Relaxed structures from a DFT study of AlCl adsorbed on Ir(111)

They can include metastable forms and reference structures, such as a clean host or a free molecule. Learned potentials proposed many of the starting structures, and made any amorphous part.

A slab (AlClIr96), relaxed in rev-vdW-DF2 with the first 64 atoms held:
98
Lattice="10.9144 0 0 -5.4572 9.4522 0 0 0 27.5" pbc="T T F"
Ir 1.364 0.788 6
Ir 4.093 0.788 6
Ir 6.822 0.788 6
Ir 9.55 0.788 6
Ir 0 3.151 6
Ir 2.729 3.151 6
Ir 5.457 3.151 6
Ir 8.186 3.151 6
Ir -1.364 5.514 6
Ir 1.364 5.514 6
Ir 4.093 5.514 6
Ir 6.822 5.514 6
Ir -2.729 7.877 6
Ir 0 7.877 6
Ir 2.729 7.877 6
Ir 5.457 7.877 6
Ir 0 0 8.228
Ir 2.729 0 8.228
Ir 5.457 0 8.228
Ir 8.186 0 8.228
Ir -1.364 2.363 8.228
Ir 1.364 2.363 8.228
Ir 4.093 2.363 8.228
Ir 6.822 2.363 8.228
Ir -2.729 4.726 8.228
Ir 0 4.726 8.228
Ir 2.729 4.726 8.228
Ir 5.457 4.726 8.228
Ir -4.093 7.089 8.228
Ir -1.364 7.089 8.228
Ir 1.364 7.089 8.228
Ir 4.093 7.089 8.228
Ir 0 1.575 10.456
Ir 2.729 1.575 10.456
Ir 5.457 1.575 10.456
Ir 8.186 1.575 10.456
Ir -1.364 3.938 10.456
Ir 1.364 3.938 10.456
Ir 4.093 3.938 10.456
Ir 6.822 3.938 10.456
Ir -2.729 6.301 10.456
Ir 0 6.301 10.456
Ir 2.729 6.301 10.456
Ir 5.457 6.301 10.456
Ir -4.093 8.665 10.456
Ir -1.364 8.665 10.456
Ir 1.364 8.665 10.456
Ir 4.093 8.665 10.456
Ir 1.364 0.788 12.684
Ir 4.093 0.788 12.684
Ir 6.822 0.788 12.684
Ir 9.55 0.788 12.684
Ir 0 3.151 12.684
Ir 2.729 3.151 12.684
Ir 5.457 3.151 12.684
Ir 8.186 3.151 12.684
Ir -1.364 5.514 12.684
Ir 1.364 5.514 12.684
Ir 4.093 5.514 12.684
Ir 6.822 5.514 12.684
Ir -2.729 7.877 12.684
Ir 0 7.877 12.684
Ir 2.729 7.877 12.684
Ir 5.457 7.877 12.684
Ir -0.001 0.003 14.898
Ir 5.465 -0.001 14.897
Ir 8.202 0.003 14.901
Ir -1.359 2.36 14.933
Ir 1.361 2.363 14.897
Ir 4.098 2.358 14.906
Ir 6.833 2.365 14.9
Ir 0.005 4.711 14.902
Ir 2.728 4.72 14.906
Ir 5.464 4.722 14.909
Ir 8.19 4.715 14.9
Ir -4.086 7.087 14.906
Ir -1.36 7.082 14.897
Ir 1.367 7.087 14.907
Ir 4.098 7.092 14.906
Ir -2.725 9.45 14.899
Ir 0.071 1.534 17.132
Ir 8.144 1.541 17.129
Ir 2.746 1.567 17.084
Ir 5.466 1.563 17.083
Ir 1.393 3.938 17.083
Ir 4.103 3.93 17.085
Ir 6.816 3.941 17.084
Ir -1.356 3.991 17.13
Ir -2.714 6.299 17.083
Ir 0.013 6.299 17.085
Ir 2.741 6.294 17.084
Ir 5.469 6.297 17.085
Ir 4.107 8.64 17.084
Ir -4.077 8.653 17.084
Ir -1.349 8.655 17.078
Ir 1.373 8.654 17.084
Al -1.347 2.351 19.013
Cl -1.35 2.35 21.102

A slab (AlClIr96), relaxed in rev-vdW-DF2 with the first 64 atoms held:
98
Lattice="10.9144 0 0 -5.4572 9.4522 0 0 0 27.5" pbc="T T F"
Ir 1.364 0.788 6
Ir 4.093 0.788 6
Ir 6.822 0.788 6
Ir 9.55 0.788 6
Ir 0 3.151 6
Ir 2.729 3.151 6
Ir 5.457 3.151 6
Ir 8.186 3.151 6
Ir -1.364 5.514 6
Ir 1.364 5.514 6
Ir 4.093 5.514 6
Ir 6.822 5.514 6
Ir -2.729 7.877 6
Ir 0 7.877 6
Ir 2.729 7.877 6
Ir 5.457 7.877 6
Ir 0 0 8.228
Ir 2.729 0 8.228
Ir 5.457 0 8.228
Ir 8.186 0 8.228
Ir -1.364 2.363 8.228
Ir 1.364 2.363 8.228
Ir 4.093 2.363 8.228
Ir 6.822 2.363 8.228
Ir -2.729 4.726 8.228
Ir 0 4.726 8.228
Ir 2.729 4.726 8.228
Ir 5.457 4.726 8.228
Ir -4.093 7.089 8.228
Ir -1.364 7.089 8.228
Ir 1.364 7.089 8.228
Ir 4.093 7.089 8.228
Ir 0 1.575 10.456
Ir 2.729 1.575 10.456
Ir 5.457 1.575 10.456
Ir 8.186 1.575 10.456
Ir -1.364 3.938 10.456
Ir 1.364 3.938 10.456
Ir 4.093 3.938 10.456
Ir 6.822 3.938 10.456
Ir -2.729 6.301 10.456
Ir 0 6.301 10.456
Ir 2.729 6.301 10.456
Ir 5.457 6.301 10.456
Ir -4.093 8.665 10.456
Ir -1.364 8.665 10.456
Ir 1.364 8.665 10.456
Ir 4.093 8.665 10.456
Ir 1.364 0.788 12.684
Ir 4.093 0.788 12.684
Ir 6.822 0.788 12.684
Ir 9.55 0.788 12.684
Ir 0 3.151 12.684
Ir 2.729 3.151 12.684
Ir 5.457 3.151 12.684
Ir 8.186 3.151 12.684
Ir -1.364 5.514 12.684
Ir 1.364 5.514 12.684
Ir 4.093 5.514 12.684
Ir 6.822 5.514 12.684
Ir -2.729 7.877 12.684
Ir 0 7.877 12.684
Ir 2.729 7.877 12.684
Ir 5.457 7.877 12.684
Ir 2.738 0.004 14.905
Ir 8.187 0.002 14.905
Ir 1.376 2.361 14.905
Ir 4.108 2.365 14.917
Ir 6.819 2.365 14.915
Ir 9.549 2.361 14.905
Ir -2.723 4.723 14.885
Ir 0.004 4.723 14.907
Ir 2.728 4.726 14.889
Ir 5.463 4.712 14.917
Ir -1.361 7.087 14.908
Ir 1.369 7.088 14.907
Ir 4.1 7.079 14.905
Ir 6.823 7.079 14.905
Ir -5.452 9.449 14.898
Ir 0.006 9.449 14.885
Ir 5.471 1.529 17.132
Ir 0.014 1.567 17.081
Ir 2.725 1.56 17.092
Ir 8.214 1.559 17.094
Ir -1.35 3.933 17.081
Ir 1.373 3.933 17.081
Ir 6.869 3.949 17.132
Ir 4.068 3.953 17.134
Ir -2.714 6.294 17.081
Ir 0.009 6.296 17.086
Ir 2.738 6.297 17.081
Ir 5.469 6.313 17.092
Ir -4.08 8.657 17.083
Ir -1.351 8.656 17.081
Ir 1.377 8.655 17.081
Ir 4.107 8.657 17.081
Al 5.466 3.145 19.046
Cl 5.468 3.145 21.135
